Relaxed structures from a DFT study of these cases:
- the reaction Zn* + F* + HCOOH(g) → Zn(HCOO)* + HF(g) at a top Zn atom (originally bonded to 5 F) on ZnF2(110)
- the reaction Zn(HCOO)* + F* → Zn vacancy + ZnF(HCOO)(g) at a top Zn atom (originally bonded to 5 F) on ZnF2(110)
- the reaction Zn* + 2 F* → Zn vacancy + ZnF2(g) at a top Zn atom (originally bonded to 5 F) on ZnF2(110)
- the reaction Zn* + 2 F* + HCOOH(g) → Zn vacancy + ZnF(HCOO)(g) + HF(g) at a top Zn atom (originally bonded to 5 F) on ZnF2(110)
- the vacancy left by removing a top Zn atom (originally bonded to 5 F) and 2 F on ZnF2(110)
- the etch reaction ZnF2(s) + HCOOH(g) → ZnF(HCOO)(g) + HF(g) of bulk ZnF2 (P42/mnm)
- a top Zn atom (originally bonded to 5 F) carrying 1 HCOO (the surface has 1 F fewer) on ZnF2(110)

They can include metastable forms and reference structures, such as a clean host or a free molecule. Learned potentials proposed many of the starting structures, and made any amorphous part.

A slab (CF95HO2Zn48), relaxed in r2SCAN+rVV10 with the first 40 atoms held:
147
Lattice="13.2354 0 0 6.6177 12.4841 0 0 0 30" pbc="T T F"
F 0.038 0 6
F 6.654 0 6
F 6.655 3.121 6
F 13.273 3.121 6
F 6.655 6.242 6
F 13.272 6.242 6
F 6.656 9.364 6
F 13.272 9.363 6
F 4.474 1.561 6.997
F 11.092 1.561 6.997
F 4.474 4.682 6.997
F 11.091 4.682 6.997
F 4.474 7.803 6.997
F 11.091 7.803 6.997
F 11.091 10.924 6.997
F 17.709 10.924 6.997
Zn 6.56 1.561 7.133
Zn 13.178 1.561 7.133
Zn 6.56 4.682 7.133
Zn 13.178 4.682 7.133
Zn 6.56 7.803 7.133
Zn 13.178 7.803 7.133
Zn 6.56 10.924 7.133
Zn 13.178 10.924 7.133
F 2.024 1.561 7.246
F 8.642 1.561 7.245
F 8.642 4.682 7.246
F 15.259 4.682 7.246
F 8.642 7.803 7.246
F 15.259 7.803 7.245
F 8.642 10.924 7.246
F 15.259 10.924 7.246
Zn 3.267 0 7.312
Zn 9.885 0 7.311
Zn 3.267 3.121 7.311
Zn 9.884 3.121 7.311
Zn 9.884 6.242 7.312
Zn 16.502 6.242 7.311
Zn 9.884 9.363 7.312
Zn 16.502 9.363 7.311
F 13.067 0.004 8.557
F 6.46 3.123 8.56
F 13.082 3.127 8.555
F 6.456 6.243 8.561
F 13.08 6.243 8.556
F 6.46 9.362 8.56
F 13.082 9.359 8.555
F 13.067 12.481 8.557
F 3.421 0.006 9.26
F 3.403 3.123 9.266
F 10.037 3.15 9.265
F 3.403 6.242 9.265
F 10.034 6.242 9.286
F 10.037 9.335 9.265
F 16.638 9.362 9.266
F 16.656 12.479 9.26
F 1.328 1.552 10.416
F 7.933 1.551 10.411
F 7.944 4.691 10.448
F 14.561 4.688 10.447
F 7.944 7.794 10.448
F 14.561 7.797 10.447
F 7.933 10.934 10.411
F 14.563 10.933 10.416
Zn 9.925 1.561 10.525
Zn 13.244 3.112 10.542
Zn 13.239 6.243 10.544
Zn 13.244 9.373 10.542
Zn 9.925 10.924 10.524
Zn 6.613 0.002 10.56
Zn 13.231 -0.001 10.56
Zn 3.313 1.564 10.562
Zn 6.632 3.124 10.56
Zn 3.317 4.682 10.556
Zn 9.934 4.703 10.619
Zn 6.621 6.242 10.564
Zn 9.934 7.782 10.619
Zn 16.552 7.803 10.556
Zn 6.632 9.361 10.56
Zn 16.548 10.921 10.562
F 5.297 1.567 10.686
F 11.916 1.563 10.68
F 5.299 4.678 10.678
F 11.934 4.683 10.703
F 5.299 7.807 10.678
F 11.934 7.802 10.703
F 11.916 10.922 10.68
F 18.533 10.918 10.686
F 3.209 0.001 11.844
F 9.826 0 11.844
F 9.774 3.084 11.819
F 9.775 9.401 11.819
F 3.209 3.128 11.859
F 9.842 6.243 11.937
F 16.464 6.242 11.856
F 16.444 9.357 11.859
F 13.473 3.069 12.536
F 13.472 9.416 12.536
F 6.776 0.003 12.564
F 6.779 3.12 12.561
F 6.742 6.242 12.567
F 13.461 6.243 12.581
F 6.779 9.365 12.561
F 6.777 12.482 12.564
F 11.279 4.554 13.613
F 11.279 7.931 13.612
Zn 3.358 0.014 13.794
Zn 3.337 3.133 13.81
Zn 9.952 3.097 13.768
Zn 3.387 6.242 13.803
Zn 9.953 9.387 13.768
Zn 16.574 9.352 13.81
Zn 16.593 12.47 13.794
F 11.22 1.546 13.868
F 4.594 1.572 13.872
Zn 13.286 4.645 13.872
F 4.589 4.67 13.913
F 4.59 7.815 13.913
Zn 13.287 7.84 13.871
F 11.22 10.939 13.87
F 17.83 10.913 13.872
Zn 6.676 1.561 13.987
Zn 13.292 1.555 13.999
Zn 6.718 4.682 13.992
Zn 10.084 6.242 13.961
Zn 6.719 7.802 13.993
Zn 6.677 10.924 13.987
Zn 13.293 10.929 14
F 8.762 1.531 14.122
F 2.144 1.574 14.147
F 8.794 4.654 14.108
F 15.35 4.715 14.126
F 8.794 7.831 14.108
F 15.351 7.77 14.125
F 15.38 10.91 14.148
F 8.762 10.954 14.12
F 6.581 0.001 15.132
F 13.196 0 15.133
F 6.597 3.119 15.123
F 13.2 3.156 15.107
F 6.591 6.242 15.123
F 13.201 9.328 15.107
F 6.598 9.365 15.124
O 12.99 6.242 15.195
O 10.824 6.244 15.812
C 12.041 6.244 16.058
H 12.344 6.248 17.114

A slab (CF95HO2Zn48), relaxed in r2SCAN+rVV10 with the first 40 atoms held:
147
Lattice="13.2354 0 0 6.6177 12.4841 0 0 0 30" pbc="T T F"
F 0.038 0 6
F 6.654 0 6
F 6.655 3.121 6
F 13.273 3.121 6
F 6.655 6.242 6
F 13.272 6.242 6
F 6.656 9.364 6
F 13.272 9.363 6
F 4.474 1.561 6.997
F 11.092 1.561 6.997
F 4.474 4.682 6.997
F 11.091 4.682 6.997
F 4.474 7.803 6.997
F 11.091 7.803 6.997
F 11.091 10.924 6.997
F 17.709 10.924 6.997
Zn 6.56 1.561 7.133
Zn 13.178 1.561 7.133
Zn 6.56 4.682 7.133
Zn 13.178 4.682 7.133
Zn 6.56 7.803 7.133
Zn 13.178 7.803 7.133
Zn 6.56 10.924 7.133
Zn 13.178 10.924 7.133
F 2.024 1.561 7.246
F 8.642 1.561 7.245
F 8.642 4.682 7.246
F 15.259 4.682 7.246
F 8.642 7.803 7.246
F 15.259 7.803 7.245
F 8.642 10.924 7.246
F 15.259 10.924 7.246
Zn 3.267 0 7.312
Zn 9.885 0 7.311
Zn 3.267 3.121 7.311
Zn 9.884 3.121 7.311
Zn 9.884 6.242 7.312
Zn 16.502 6.242 7.311
Zn 9.884 9.363 7.312
Zn 16.502 9.363 7.311
F 6.487 0.004 8.558
F 6.476 3.131 8.558
F 13.094 3.122 8.56
F 6.481 6.243 8.562
F 13.097 6.243 8.562
F 6.476 9.355 8.558
F 13.094 9.364 8.56
F 19.722 12.482 8.558
F 3.358 0.009 9.261
F 3.368 3.124 9.268
F 9.966 3.152 9.266
F 3.369 6.243 9.268
F 9.945 6.242 9.29
F 9.966 9.333 9.267
F 16.603 9.361 9.268
F 16.594 12.476 9.261
F 1.309 1.573 10.497
F 7.922 1.564 10.485
Zn 9.917 1.557 10.524
Zn 6.585 3.111 10.548
F 14.539 4.682 10.495
F 14.539 7.804 10.495
Zn 6.585 9.374 10.549
F 7.922 10.921 10.486
Zn 9.917 10.928 10.525
F 14.543 10.912 10.498
Zn 6.608 -0.001 10.567
Zn 13.226 0.002 10.567
F 5.273 1.546 10.612
F 11.906 1.548 10.615
Zn 3.291 1.567 10.568
Zn 13.201 3.125 10.565
Zn 3.284 4.683 10.56
F 5.272 4.683 10.634
F 7.905 4.687 10.561
Zn 9.902 4.703 10.626
F 11.895 4.688 10.635
Zn 6.581 6.243 10.556
Zn 13.206 6.243 10.572
F 5.272 7.802 10.634
F 7.905 7.798 10.561
Zn 9.902 7.782 10.626
F 11.895 7.798 10.634
Zn 16.519 7.803 10.561
Zn 13.201 9.361 10.565
F 11.906 10.937 10.615
Zn 16.526 10.918 10.568
F 18.508 10.939 10.613
F 9.927 3.076 11.824
F 9.928 9.409 11.824
F 3.24 0.003 11.852
F 3.264 3.131 11.873
F 9.906 6.243 11.944
F 16.48 6.243 11.867
F 16.499 9.354 11.873
F 16.474 12.482 11.852
F 6.56 3.058 12.55
F 0.07 0.003 12.575
F 6.688 -0.001 12.575
F 13.273 3.127 12.57
F 6.53 6.243 12.6
F 13.297 6.242 12.579
F 6.56 9.426 12.55
F 13.271 9.359 12.571
F 8.63 4.54 13.71
F 8.63 7.946 13.712
Zn 3.309 0.017 13.806
Zn 3.33 3.134 13.827
Zn 9.965 3.094 13.78
Zn 16.498 6.243 13.819
Zn 9.967 9.392 13.78
Zn 16.569 9.351 13.828
Zn 16.544 12.469 13.806
Zn 6.628 4.645 13.893
Zn 6.629 7.84 13.896
F 11.179 1.524 13.95
F 4.552 1.575 14.001
Zn 6.639 1.558 14.021
Zn 13.254 1.558 13.999
F 4.567 4.724 14.033
F 11.126 4.666 14.019
Zn 13.2 4.682 14.009
Zn 9.811 6.243 13.983
F 4.567 7.761 14.034
F 11.126 7.819 14.019
Zn 13.201 7.803 14.01
Zn 6.639 10.928 14.021
Zn 13.256 10.927 14
F 17.788 10.911 14
F 11.18 10.962 13.955
F 8.716 1.549 14.068
F 2.096 1.575 14.058
F 15.327 4.665 14.067
F 15.328 7.82 14.066
F 8.716 10.938 14.066
F 15.333 10.911 14.057
F 13.206 3.115 15.14
F 6.612 3.159 15.134
F 13.245 6.243 15.143
F 6.612 9.328 15.135
F 13.208 9.37 15.141
F 6.608 0.002 15.153
F 13.225 0 15.153
O 6.917 6.243 15.232
O 9.088 6.241 15.844
C 7.87 6.241 16.091
H 7.57 6.237 17.148

A slab (CF95HO2Zn48), relaxed in r2SCAN+rVV10 with the first 40 atoms held:
147
Lattice="13.2354 0 0 6.6177 12.4841 0 0 0 30" pbc="T T F"
F 0.038 0 6
F 6.654 0 6
F 6.655 3.121 6
F 13.273 3.121 6
F 6.655 6.242 6
F 13.272 6.242 6
F 6.656 9.364 6
F 13.272 9.363 6
F 4.474 1.561 6.997
F 11.092 1.561 6.997
F 4.474 4.682 6.997
F 11.091 4.682 6.997
F 4.474 7.803 6.997
F 11.091 7.803 6.997
F 11.091 10.924 6.997
F 17.709 10.924 6.997
Zn 6.56 1.561 7.133
Zn 13.178 1.561 7.133
Zn 6.56 4.682 7.133
Zn 13.178 4.682 7.133
Zn 6.56 7.803 7.133
Zn 13.178 7.803 7.133
Zn 6.56 10.924 7.133
Zn 13.178 10.924 7.133
F 2.024 1.561 7.246
F 8.642 1.561 7.245
F 8.642 4.682 7.246
F 15.259 4.682 7.246
F 8.642 7.803 7.246
F 15.259 7.803 7.245
F 8.642 10.924 7.246
F 15.259 10.924 7.246
Zn 3.267 0 7.312
Zn 9.885 0 7.311
Zn 3.267 3.121 7.311
Zn 9.884 3.121 7.311
Zn 9.884 6.242 7.312
Zn 16.502 6.242 7.311
Zn 9.884 9.363 7.312
Zn 16.502 9.363 7.311
F 6.46 6.267 8.543
F 19.691 12.464 8.54
F 6.46 -0.001 8.553
F 6.469 3.118 8.552
F 13.083 3.12 8.552
F 13.087 6.244 8.553
F 6.468 9.362 8.565
F 13.087 9.367 8.553
F 3.386 3.114 9.26
F 10.007 3.142 9.261
F 3.419 6.254 9.266
F 9.961 6.289 9.294
F 9.947 9.331 9.295
F 16.675 9.365 9.267
F 9.978 12.453 9.269
F 16.659 12.48 9.265
F 7.935 1.543 10.444
F 1.314 1.583 10.407
F 7.923 4.657 10.425
F 14.563 4.688 10.43
F 14.571 7.809 10.43
F 14.57 10.93 10.42
Zn 13.225 0.036 10.498
Zn 3.302 1.557 10.548
Zn 9.918 1.567 10.545
Zn 6.607 6.206 10.497
Zn 13.232 9.367 10.549
F 7.894 10.916 10.545
F 5.285 1.546 10.65
F 11.905 1.58 10.62
Zn 6.609 3.101 10.565
Zn 13.227 3.141 10.561
F 5.276 4.648 10.586
Zn 3.299 4.679 10.559
Zn 9.918 4.706 10.582
Zn 13.226 6.252 10.551
F 7.896 7.816 10.604
F 11.917 7.811 10.65
Zn 16.545 7.803 10.56
Zn 6.604 9.367 10.551
Zn 9.919 10.9 10.586
Zn 16.544 10.927 10.558
Zn 13.226 12.474 10.554
F 11.914 4.692 10.652
F 5.31 7.819 10.727
Zn 9.923 7.804 10.729
F 11.913 10.922 10.652
F 18.544 10.923 10.723
F 3.183 0.021 11.84
F 9.832 3.098 11.832
F 3.226 3.122 11.858
F 9.817 6.183 11.921
F 16.516 6.248 11.868
F 9.839 9.429 11.922
F 16.487 9.367 11.858
F 16.502 12.477 11.865
F 0.097 0.161 12.489
F 6.592 6.049 12.474
F 13.461 6.227 12.528
F 13.467 9.405 12.528
F 6.697 3.078 12.573
F 13.373 3.132 12.566
F 13.373 12.476 12.553
F 6.579 9.409 12.745
F 11.274 7.799 13.498
Zn 6.642 7.621 13.664
F 8.571 7.832 13.688
Zn 6.664 11.113 13.732
Zn 9.963 0.005 13.822
Zn 3.331 3.12 13.815
Zn 9.945 3.129 13.789
F 11.213 4.63 13.831
Zn 3.343 6.237 13.824
Zn 16.539 9.368 13.804
Zn 9.926 12.477 13.796
F 4.561 1.563 13.906
F 11.202 1.552 13.929
Zn 13.242 7.809 13.915
F 11.179 10.983 13.859
Zn 6.65 1.539 13.991
Zn 13.27 1.64 14.031
F 8.701 4.632 14.037
F 4.579 4.689 13.98
Zn 13.253 4.714 13.986
Zn 9.974 6.279 13.975
F 4.634 7.851 13.97
Zn 9.997 9.315 13.973
F 8.634 10.949 14.023
Zn 13.248 10.925 13.974
F 17.867 10.885 13.992
F 2.106 1.557 14.121
F 8.743 1.557 14.09
Zn 6.673 4.619 14.051
F 15.359 4.676 14.096
F 15.393 7.79 14.104
F 15.39 10.943 14.117
F 6.602 6.303 15.054
F 13.201 6.284 15.097
F 13.207 9.352 15.079
F 13.226 12.47 15.128
F 19.797 12.465 15.075
F 6.566 3.074 15.174
F 13.224 3.172 15.169
O 10.04 6.674 15.872
O 9.998 8.941 15.878
C 10.052 7.805 16.418
H 10.111 7.803 17.516

A slab (CF95HO2Zn48), relaxed in r2SCAN+rVV10 with the first 40 atoms held:
147
Lattice="13.2354 0 0 6.6177 12.4841 0 0 0 30" pbc="T T F"
F 0.038 0 6
F 6.654 0 6
F 6.655 3.121 6
F 13.273 3.121 6
F 6.655 6.242 6
F 13.272 6.242 6
F 6.656 9.364 6
F 13.272 9.363 6
F 4.474 1.561 6.997
F 11.092 1.561 6.997
F 4.474 4.682 6.997
F 11.091 4.682 6.997
F 4.474 7.803 6.997
F 11.091 7.803 6.997
F 11.091 10.924 6.997
F 17.709 10.924 6.997
Zn 6.56 1.561 7.133
Zn 13.178 1.561 7.133
Zn 6.56 4.682 7.133
Zn 13.178 4.682 7.133
Zn 6.56 7.803 7.133
Zn 13.178 7.803 7.133
Zn 6.56 10.924 7.133
Zn 13.178 10.924 7.133
F 2.024 1.561 7.246
F 8.642 1.561 7.245
F 8.642 4.682 7.246
F 15.259 4.682 7.246
F 8.642 7.803 7.246
F 15.259 7.803 7.245
F 8.642 10.924 7.246
F 15.259 10.924 7.246
Zn 3.267 0 7.312
Zn 9.885 0 7.311
Zn 3.267 3.121 7.311
Zn 9.884 3.121 7.311
Zn 9.884 6.242 7.312
Zn 16.502 6.242 7.311
Zn 9.884 9.363 7.312
Zn 16.502 9.363 7.311
F 13.081 6.268 8.543
F 13.079 12.458 8.541
F 6.472 3.124 8.557
F 13.088 3.119 8.554
F 6.469 6.246 8.558
F 6.464 9.366 8.553
F 13.078 9.367 8.555
F 19.699 12.477 8.553
F 9.972 0.006 9.268
F 3.383 3.119 9.262
F 9.986 3.159 9.288
F 10.015 6.223 9.294
F 3.352 6.253 9.269
F 10.055 9.344 9.268
F 16.575 9.372 9.268
F 10.034 12.465 9.265
F 1.325 1.535 10.436
F 7.922 1.575 10.426
F 14.558 4.659 10.403
F 7.94 10.918 10.442
Zn 6.605 0.033 10.5
F 7.931 4.7 10.527
Zn 13.221 6.21 10.498
F 7.929 7.815 10.463
F 14.531 7.834 10.515
Zn 13.214 9.364 10.536
Zn 9.925 10.919 10.547
F 14.517 10.901 10.541
F 11.912 1.538 10.645
Zn 3.297 1.559 10.56
F 5.274 1.565 10.592
Zn 9.918 1.587 10.578
Zn 6.607 3.138 10.564
Zn 13.221 3.1 10.56
Zn 3.298 4.679 10.564
F 5.274 4.695 10.623
F 11.914 4.666 10.634
Zn 6.603 6.256 10.556
F 5.269 7.825 10.615
Zn 9.923 7.779 10.58
Zn 16.531 7.804 10.562
Zn 6.608 9.365 10.554
Zn 16.533 10.929 10.551
F 18.516 10.92 10.645
Zn 19.843 12.473 10.555
Zn 9.918 4.683 10.739
F 11.948 7.822 10.746
F 11.934 10.91 10.735
F 9.864 9.386 11.838
F 16.419 12.454 11.843
F 3.236 3.117 11.863
F 9.862 3.051 11.917
F 9.914 6.326 11.932
F 16.444 6.251 11.868
F 16.45 9.363 11.863
F 9.884 12.475 11.866
F 6.703 0.127 12.488
F 13.439 3.055 12.545
F 13.48 6.144 12.462
F 6.571 6.315 12.542
F 6.576 3.094 12.556
F 6.686 9.384 12.557
F 6.749 12.441 12.554
F 13.329 9.374 12.777
F 11.3 4.694 13.53
F 8.622 4.681 13.62
Zn 13.238 7.621 13.732
Zn 13.271 11.1 13.735
Zn 3.343 0.001 13.823
Zn 9.938 0.01 13.799
F 11.211 1.508 13.84
Zn 3.328 3.117 13.819
Zn 16.529 6.235 13.824
Zn 9.933 9.357 13.788
Zn 16.561 9.358 13.81
F 4.551 4.681 13.938
Zn 6.657 4.705 13.949
F 4.579 1.545 13.982
F 8.698 1.494 14.047
Zn 13.251 1.529 13.989
Zn 6.67 1.633 14.046
Zn 9.971 3.165 13.975
Zn 13.235 4.6 13.978
Zn 9.95 6.184 13.992
F 4.502 7.788 13.997
Zn 6.661 7.799 13.99
F 8.731 7.84 13.994
F 11.288 7.932 13.98
Zn 6.647 10.914 13.981
F 11.257 10.896 13.959
F 17.754 10.926 13.953
F 2.123 1.556 14.095
F 15.333 4.681 14.115
F 15.252 7.846 14.102
F 8.772 10.933 14.104
F 15.266 10.871 14.1
F 13.212 6.248 15.048
F 13.204 3.082 15.142
F 6.611 6.244 15.121
F 6.559 9.361 15.116
F 13.2 12.441 15.081
F 6.612 12.453 15.13
F 6.602 3.181 15.159
O 10.026 3.553 15.876
O 10.053 5.821 15.89
C 10.055 4.682 16.427
H 10.087 4.676 17.525
